Relaxed crystal structures

PbF2 (P63/mmc), relaxed in PBE:
{"group": "P6_3/mmc", "cell": {"a": 4.229, "c": 6.122}, "sites": [["Pb", "2c", "1/3", "2/3", 0.25], ["F", "2a", 0, 0, 0], ["F", "2d", "1/3", "2/3", 0.75]]}

PbF2 (P-62m), relaxed in PBE:
{"group": "P-62m", "cell": {"a": 6.622, "c": 3.84}, "sites": [["Pb", "1b", 0, 0, 0.5], ["Pb", "2c", "1/3", "2/3", 0], ["F", "3f", 0.2586, 0, 0], ["F", "3g", 0.5887, 0, 0.5]]}

PbF2 (P-62c), relaxed in PBE:
{"group": "P-62c", "cell": {"a": 6.707, "c": 7.804}, "sites": [["Pb", "2b", 0, 0, 0.25], ["Pb", "4f", "1/3", "2/3", 0.0209], ["F", "6g", 0.2576, 0, 0], ["F", "6h", 0.0618, 0.6256, 0.25]]}

PbF2 (P4/nmm), relaxed in PBE:
{"group": "P4/nmm", "origin": 2, "cell": {"a": 3.866, "c": 6.58}, "sites": [["Pb", "2c", 0.25, 0.25, 0.2426], ["F", "2a", 0.75, 0.25, 0], ["F", "2c", 0.25, 0.25, 0.642]]}

PbF2 (Cmcm), relaxed in PBE:
{"group": "Cmcm", "cell": {"a": 3.705, "b": 15.109, "c": 3.77}, "sites": [["Pb", "4c", 0, 0.1415, 0.25], ["F", "4c", 0, 0.7502, 0.25], ["F", "4c", 0, 0.4021, 0.25]]}

PbF2 (I4/mmm), relaxed in PBE:
{"group": "I4/mmm", "cell": {"a": 3.488, "c": 7.567}, "sites": [["Pb", "2a", 0, 0, 0], ["F", "4e", 0, 0, 0.3393]]}

PbF2 (Fddd), relaxed in PBE:
{"group": "Fddd", "origin": 1, "cell": {"a": 9.386, "b": 3.714, "c": 11.416}, "sites": [["Pb", "8a", 0, 0, 0], ["F", "16g", 0.25, 0.25, -0.0986]]}

PbF2 (P-3m1), relaxed in PBE:
{"group": "P-3m1", "cell": {"a": 4.242, "c": 6.174}, "sites": [["Pb", "2d", "1/3", "2/3", 0.2654], ["F", "2d", "1/3", "2/3", 0.6788], ["F", "1a", 0, 0, 0], ["F", "1b", 0, 0, 0.5]]}

PbF2 (C2/m), relaxed in PBE:
{"group": "C2/m", "cell": {"a": 8.562, "b": 3.768, "c": 6.455, "beta": 96.06}, "sites": [["Pb", "4i", 0.3978, 0, 0.2229], ["F", "2a", 0, 0, 0], ["F", "2c", 0, 0, 0.5], ["F", "4i", 0.2997, 0, 0.8198]]}
